Relaxed surfaces of Y3As5O12 (I-43m)

Miller indices refer to the conventional cell with roughly a = 10.4 Å. A slab's termination, or an adsorbate's site, needn't be the most stable one. Unless it was free, the lattice is the bulk crystal's, which may come from another functional.

A (310) slab (40 As, 96 O and 24 Y atoms), relaxed in r2SCAN with the first 73 atoms held:
160
Lattice="10.5157 0 0 -5.2579 16.6268 0 0 0 29.684" pbc="T T F"
O 3.744 3.65 11.933
As 0 7.61 11.891
O 1.514 9.199 11.915
O 1.129 12.076 12.058
O 9.002 3.795 12.222
O 6.227 2.939 12.343
Y 5.258 7.482 12.276
Y 0 15.795 12.276
O -1.743 11.386 12.403
As 5.258 16.181 12.405
O 0.969 3.04 12.545
O -1.129 13.914 12.671
O 7.001 5.693 12.855
Y 2.629 1.663 13.108
Y 7.887 1.663 13.108
As -2.615 9.959 13.116
As 2.643 9.993 13.099
O 1.743 14.259 13.36
O 4.129 6.038 13.545
O 0.969 0.285 13.67
As 0 3.772 13.811
O 3.515 8.566 13.813
O 6.227 0.386 13.872
Y 5.258 4.157 13.939
Y 0 12.47 13.939
O 3.744 16.157 13.993
O 6.387 7.876 14.158
O 6.772 10.754 14.301
As 5.258 12.342 14.324
O -1.514 16.302 14.282
O 9.547 2.427 14.384
O 1.514 10.464 14.445
O 4.289 2.225 14.485
As 3.035 6.651 14.77
As 7.481 6.651 14.77
As -2.643 14.955 14.753
As 2.615 14.973 14.788
O 1.514 2.837 15.095
O 4.289 11.077 15.055
As 5.258 0.96 15.217
O 6.772 2.548 15.24
O -0.969 10.874 15.157
O 3.744 13.626 15.258
O 6.387 5.425 15.383
O -1.514 13.771 15.548
Y 0 0.831 15.602
Y 5.258 9.145 15.602
O 3.515 4.735 15.728
As 0 9.53 15.73
O 6.227 12.915 15.668
O 0.969 13.016 15.871
O 4.129 7.264 15.996
O -3.515 15.669 16.181
As 2.643 3.308 16.442
As 7.9 3.343 16.424
Y -2.629 11.639 16.433
Y 2.629 11.639 16.433
O 7.001 7.608 16.686
O 4.129 16.014 16.87
O 0.969 10.261 16.995
O 8.773 1.915 17.138
As 0 13.748 17.136
O 6.227 10.362 17.198
Y 5.258 5.819 17.264
O -1.514 9.506 17.318
Y 5.258 14.133 17.264
O 1.129 1.226 17.483
O 1.514 4.103 17.626
As 0 5.691 17.65
O 3.744 9.651 17.608
O -0.969 12.403 17.709
O 6.772 3.813 17.771
O 4.289 12.201 17.811
As -0.495 8.492 7.451
O 0.94 7.607 8.04
O -1.656 7.326 8.232
O 4.251 7.116 8.358
As 2.794 11.47 8.357
O -0.92 9.78 8.639
O 1.611 15.976 8.577
O 2 10.047 9.036
O 1.473 12.521 8.968
O 8.982 1.174 9.109
Y -0.188 5.867 9.141
Y 0.296 14.296 9.062
As 5.063 5.966 9.321
O 6.236 10.12 9.34
O -1.149 4.055 9.387
Y 2.701 8.049 9.563
As 2.947 16.406 9.617
O 3.926 11.711 9.694
Y 7.756 8.6 9.763
As 3.163 0.46 10.055
O 1.641 4.225 10.106
O -1.028 12.663 10.183
O -1.317 15.527 10.236
O 6.219 6.984 10.253
Y 0.256 10.67 10.287
Y -0.145 2.654 10.434
O 1.012 7.009 10.627
As 5.183 10.642 10.605
O 3.776 6.14 10.751
As 5.698 2.185 10.867
O 4.256 9.105 10.909
O 1.242 14.503 10.957
O 1.787 0.512 11.126
O -1.473 6.352 11.064
O -0.921 8.896 11.12
O 6.789 0.759 11.18
As 7.918 5.006 11.374
O 4.252 1.099 11.506
As 2.515 4.872 11.513
As -2.145 12.983 11.462
As 2.295 13.327 11.718
O 9.629 0.907 11.857
O 6.857 9.32 11.893
As -2.945 16.594 17.765
As 8.307 0.281 17.983
As 2.496 8.217 18.019
As -2.601 8.298 18.05
O -3.666 12.815 18.256
As 5.078 10.651 18.449
O 1.737 12.578 18.492
O -0.903 4.507 18.557
O -1.497 7.058 18.552
O 4.218 4.137 18.665
O -3.982 15.474 18.66
O 3.747 7.145 18.781
O 1.047 6.419 18.886
As 5.073 2.544 18.964
Y 0.033 10.782 19.023
Y 0.113 2.557 19.131
O 3.722 14.401 19.191
O 9.389 0.584 19.328
O 6.17 6.288 19.364
O 1.737 9.046 19.381
As 3.149 12.804 19.488
As -2.879 13.333 19.723
Y 7.596 4.506 19.825
O 3.781 1.443 19.862
Y 2.581 5.034 19.868
O -2.277 11.422 19.994
O 6.064 3.052 20.292
As 4.982 7.183 20.333
O 1.845 3.061 20.385
O -1.195 9.22 20.407
Y 5.355 15.652 20.442
As -2.77 9.841 20.511
Y -0.221 7.169 20.621
O -4.244 13.639 20.735
O 9.347 3.273 20.847
O 1.379 0.607 20.879
O 1.069 11.012 20.922
O 4.093 6.005 21.149
As 2.694 1.747 21.229
As 2.062 9.644 21.307
O 0.764 5.311 21.357
O -1.79 5.766 21.405
O 1.047 8.42 21.898
As -0.651 4.482 22.058

A (100) slab (20 As, 48 O and 12 Y atoms), relaxed in r2SCAN with the first 32 atoms held:
80
Lattice="10.5157 0 0 0 10.5157 0 0 0 27.5876" pbc="T T F"
O 6.387 0.969 12.134
O 9.547 4.129 12.134
O 0.969 6.387 12.134
O 4.129 9.547 12.134
O 4.289 4.289 12.294
O 6.227 6.227 12.294
O 3.515 1.514 12.679
O 1.514 3.515 12.679
O 9.002 7.001 12.679
O 7.001 9.002 12.679
O 6.772 3.744 12.908
O 3.744 6.772 12.908
As 5.258 5.258 13.388
Y 5.258 0 13.794
As 2.643 2.643 13.807
As 7.9 2.615 13.78
Y 0 5.258 13.794
As 2.615 7.9 13.78
As 7.873 7.873 13.807
As 0 0 14.2
O 1.514 1.514 14.68
O 9.002 9.002 14.68
O 6.772 1.743 14.909
O 8.773 3.744 14.909
O 1.743 6.772 14.909
O 3.744 8.773 14.909
O 9.547 0.969 15.294
O 0.969 9.547 15.294
O 4.289 1.129 15.454
O 1.129 4.289 15.454
O 9.387 6.227 15.454
O 6.227 9.387 15.454
As 5.258 5.258 8.469
As 7.824 3.015 8.598
O 7.407 4.763 8.638
O 3.109 5.752 8.638
As 2.692 7.501 8.598
Y 0 5.258 8.738
O 9.521 3.338 8.92
O 0.995 7.177 8.92
O 4.764 4.06 9.641
O 5.752 6.455 9.641
O 3.901 0.93 10.177
O 6.615 9.586 10.177
O 7.295 2.817 10.297
O 1.138 4.259 10.275
O 9.378 6.257 10.275
O 3.221 7.698 10.297
Y 7.631 4.999 10.983
Y 2.885 5.517 10.983
Y 5.183 2.508 11.069
Y 5.333 8.007 11.069
As 0.251 3.11 11.316
As 10.265 7.405 11.316
As 2.968 0.146 11.352
As 7.547 10.37 11.352
As 8.226 5.112 16.236
As 2.29 5.404 16.236
As 5.509 2.148 16.272
As 5.007 8.368 16.272
Y 10.441 2.749 16.519
Y 0.075 7.766 16.519
Y 2.373 0.259 16.605
Y 8.143 10.257 16.605
O 6.396 0.999 17.313
O 2.037 2.441 17.291
O 8.478 8.075 17.291
O 4.12 9.517 17.313
O 9.159 4.328 17.411
O 1.357 6.187 17.411
O 10.022 1.197 17.946
O 0.494 9.318 17.946
O 4.263 1.919 18.667
O 6.252 8.596 18.667
Y 5.258 0 18.849
O 2.149 0.494 18.95
O 8.367 10.021 18.95
As 2.566 2.243 18.989
As 7.95 8.273 18.989
As 0 0 19.119

A (211) slab (30 As, 72 O and 18 Y atoms), relaxed in r2SCAN with the first 40 atoms held:
120
Lattice="9.1069 0 0 0 14.8715 0 0 0 27.2365" pbc="T T F"
Y 4.553 5.577 11.943
Y 4.553 9.295 11.943
As 4.319 2.146 12.109
As 4.319 12.725 12.109
O 2.569 2.234 12.16
O 2.569 12.637 12.16
O 2.384 5.201 12.29
O 7.078 5.294 12.293
O 7.078 9.577 12.293
O 2.384 9.67 12.29
O 0.742 0 12.503
O 5.604 7.436 12.583
As 7.355 7.436 12.685
O 4.806 3.605 12.951
As 7.581 3.699 13.005
As 7.581 11.173 13.005
O 4.806 11.267 12.951
O 0.281 3.88 13.11
O 0.281 10.992 13.11
As 7.823 0 13.348
As 1.752 5.29 13.924
As 1.752 9.582 13.924
Y 1.518 1.859 14.09
Y 1.518 13.013 14.09
O 4.042 1.415 14.159
O 8.455 1.37 14.241
O 4.042 13.457 14.159
O 8.455 13.501 14.241
O 3.778 6.021 14.346
O 3.778 8.85 14.346
O 2.384 3.831 14.664
O 7.078 3.88 14.743
O 2.384 11.04 14.664
O 7.078 10.992 14.743
O 6.352 0 14.976
As 4.546 0 15.185
Y 4.553 3.718 15.163
As 4.577 7.436 15.163
Y 4.553 11.154 15.163
O 1.771 0 15.293
O 2.232 0 7.159
As 3.997 0 7.549
O 8.81 5.406 7.829
O 8.81 9.466 7.829
Y 1.256 1.863 8.034
Y 1.256 13.008 8.034
O 8.268 1.861 8.055
As 1.343 5.593 8.149
As 1.343 9.278 8.149
O 8.268 13.01 8.055
O 6.819 7.436 8.417
O 3.8 1.485 8.596
O 1.791 3.877 8.579
O 1.791 10.995 8.579
O 3.8 13.387 8.596
As 4.465 3.355 8.782
As 5.108 7.436 8.834
As 4.465 11.517 8.782
O 6.21 3.284 9.03
O 6.21 11.588 9.03
As 7.541 2.12 9.613
As 7.541 12.752 9.613
Y 7.538 5.611 9.658
Y 7.538 9.26 9.658
O 5.324 5.962 9.877
O 5.324 8.909 9.877
O 1.066 5.993 10.005
O 1.066 8.878 10.005
O 1.086 1.361 10.092
O 1.086 13.51 10.092
O 8.442 3.54 10.205
O 8.442 11.332 10.205
O 3.929 3.502 10.449
O 3.929 11.369 10.449
Y 1.449 3.701 10.9
Y 1.449 11.171 10.9
As 1.809 0 11.023
O 3.268 7.436 10.981
O 7.817 7.436 10.982
As 1.555 7.436 11.141
Y 7.519 1.95 16.156
Y 7.519 12.921 16.156
O 0.973 2.08 16.542
O 0.973 12.792 16.542
O 5.54 5.202 16.565
As 7.251 5.484 16.605
As 7.251 9.387 16.605
O 5.54 9.67 16.565
O 5.374 2.275 16.71
O 3.787 7.436 16.749
O 5.374 12.596 16.71
As 1.367 0 16.961
O 8.611 0 17.038
O 7.813 3.887 17.181
O 7.813 10.984 17.181
As 1.339 3.666 17.439
As 1.339 11.205 17.439
O 3.254 3.518 17.531
O 3.254 11.353 17.531
As 4.516 2.371 18.278
As 1.2 7.436 18.284
As 4.516 12.5 18.278
Y 4.244 5.766 18.363
Y 4.244 9.106 18.363
O 7.24 5.916 18.547
O 7.24 8.955 18.547
O 7.262 1.444 18.714
O 7.262 13.428 18.714
O 2.171 6.072 18.793
O 2.171 8.799 18.793
As 8.232 0 18.931
O 0.695 3.223 18.991
O 0.695 11.648 18.991
O 5.382 3.673 19.105
O 5.382 11.199 19.105
Y 7.666 3.658 19.249
Y 7.666 11.214 19.249
O 5.065 7.436 19.332
As 7.343 7.436 19.639
O 0.022 7.436 19.713

A (321) slab (40 As, 96 O and 24 Y atoms), relaxed in r2SCAN with the first 58 atoms held:
160
Lattice="9.1069 0 0 -3.0356 22.7165 0 0 0 26.5418" pbc="T T F"
O 1.006 4.48 11.315
O 6.352 9.877 11.285
O 4.042 1.949 11.423
O 8.455 2.011 11.355
O 5.419 4.508 11.404
O 2.569 13.468 11.44
As 4.319 13.449 11.54
O 4.042 15.626 11.56
O -0.652 15.718 11.575
Y 1.518 2.028 11.866
O 5.419 7.199 11.922
O 1.006 7.258 11.85
Y 7.589 7.707 11.866
O -0.467 18.656 12.008
As 1.283 18.752 11.974
O 3.317 5.714 12.385
As -1.283 11.108 12.351
O 1.771 17.161 12.526
As 1.51 5.675 12.59
O 6.352 16.861 12.629
As 4.546 17.059 12.561
O 7.842 5.654 12.697
As 4.319 0.251 12.785
O -0.652 9.535 12.803
O -2.294 20.785 12.767
O 2.569 0.328 12.852
O 4.042 9.568 12.89
O 0.742 11.746 12.904
As -1.283 15.322 13.162
Y 4.553 3.651 13.271
Y 1.518 9.33 13.271
O 0.742 14.524 13.439
O 2.384 3.217 13.541
O 7.078 3.307 13.561
As 4.788 20.626 13.596
O 4.806 1.524 13.888
As 7.581 1.606 13.959
Y 4.553 7.302 13.973
As 1.542 12.981 13.973
Y -1.518 18.66 13.973
O 0.281 1.764 14.096
O 1.006 19.083 14.126
O -0.652 16.615 14.165
O 4.042 16.552 14.234
O 5.419 19.111 14.214
O 5.604 5.355 14.251
As 7.355 5.336 14.351
O 7.078 7.513 14.37
O 2.384 7.605 14.386
Y 1.518 16.632 14.676
O 5.419 21.803 14.732
O 1.006 21.862 14.66
Y -1.518 22.311 14.676
O 2.569 10.543 14.818
As 4.319 10.639 14.785
As 1.752 2.995 15.162
O 3.317 20.318 15.195
O 4.806 9.048 15.336
O 5.57 19.552 7.451
O 4.038 17.324 7.642
O -0.773 22.159 7.74
O 7.078 8.103 8.002
As 1.021 21.93 7.994
As 1.444 14.155 8.144
Y -1.632 20.042 8.088
O 2.428 12.724 8.435
O -0.644 18.115 8.368
O 5.394 10.267 8.461
Y 4.627 12.084 8.531
O 6.903 12.689 8.533
As 1.096 18.398 8.498
As 4.38 18.799 8.48
As 8.122 6.976 8.688
O 0.794 10.294 8.715
Y 0.938 0.916 8.765
O 0.726 20.322 8.764
O 8.012 0.554 8.963
Y 7.408 10.16 8.986
O -0.307 3.86 9.078
O 2.376 15.343 9.069
O 6.895 15.444 9.214
Y 4.613 15.903 9.185
As 1.291 4.321 9.412
O 4.255 0.234 9.453
As 1.348 8.857 9.556
O 0.286 13.859 9.577
As 4.553 2.056 9.745
O 1.91 2.636 9.656
As -1.748 13.813 9.809
O 5.435 17.859 9.75
O -0.415 8.363 9.941
O 4.811 13.803 9.901
O 7.246 6.199 10.043
O 6.294 2.131 10.119
O 1.176 17.811 10.15
O -2.059 20.058 10.139
Y 1.422 11.805 10.409
Y -1.621 17.421 10.431
As 7.417 0.745 10.585
O -0.721 11.336 10.721
O -1.895 22.711 10.66
O 4.088 11.476 10.752
As 4.612 6.011 10.929
Y 7.578 4.131 11.013
O 1.784 9.719 11.04
As 4.556 9.733 11.126
Y 1.518 15.389 11.19
As -1.254 21.108 11.31
As 4.324 14.834 15.057
As 7.508 9.055 15.229
As 1.564 20.288 15.292
O 0.154 9.028 15.387
O 0.838 12.587 15.547
O 2.645 14.862 15.486
O -1.177 20.306 15.515
O 3.838 3.498 15.588
O 7.078 1.44 15.712
O 2.366 1.404 15.872
Y 4.739 1.311 16.134
As 2.003 7.131 16.097
O -2.059 17.996 16.15
Y 4.738 18.008 16.204
O 3.787 6.545 16.279
O 5.023 15.715 16.366
O 2.523 17.705 16.482
Y 1.274 10.597 16.653
O 0.397 15.877 16.691
As -1.261 15.307 16.785
Y 4.737 21.895 16.833
O 7.01 8.427 16.909
O -2.178 22.377 16.929
As -1.745 19.473 17.034
As 4.082 4.683 17.068
O 2.344 8.557 17.097
O 4.04 10.789 17.074
O 5.633 19.941 17.155
Y 1.605 14.049 17.325
Y 4.611 8.686 17.444
As 7.128 12.476 17.398
O 2.609 22.026 17.417
As 7.379 2.431 17.528
O 3.848 13.451 17.543
O 3.328 0.001 17.701
As 1.726 0.899 17.663
O 2.606 4.39 17.733
O -0.611 13.625 17.653
O 5.671 2.335 17.756
As 1.214 21.16 17.85
O -0.971 10.831 17.858
O 7.993 0.984 18.187
O 1.937 11.931 18.241
O -2.001 15.883 18.223
As 2.59 17.355 18.317
As 3.734 11.941 18.445
O 4.367 17.484 18.365
As 7.58 9.215 18.521
Y 5.054 15.146 18.462
O 2.675 15.611 18.554
O 6.193 13.026 18.705
O 5.95 9.386 19.028
